Relaxed crystal structures

NaTa2N3 (P-3m1), relaxed in r2SCAN:
{"group": "P-3m1", "cell": {"a": 3.133, "c": 8.105}, "sites": [["Na", "1a", 0, 0, 0], ["Ta", "2d", "1/3", "2/3", 0.6571], ["N", "2d", "1/3", "2/3", 0.2123], ["N", "1b", 0, 0, 0.5]]}

Ta2N3 (P-4m2), relaxed in LDA:
{"group": "P-4m2", "cell": {"a": 2.941, "c": 5.725}, "sites": [["Ta", "2g", 0, 0.5, 0.2435], ["N", "2g", 0, 0.5, 0.8598], ["N", "1c", 0.5, 0.5, 0.5]]}
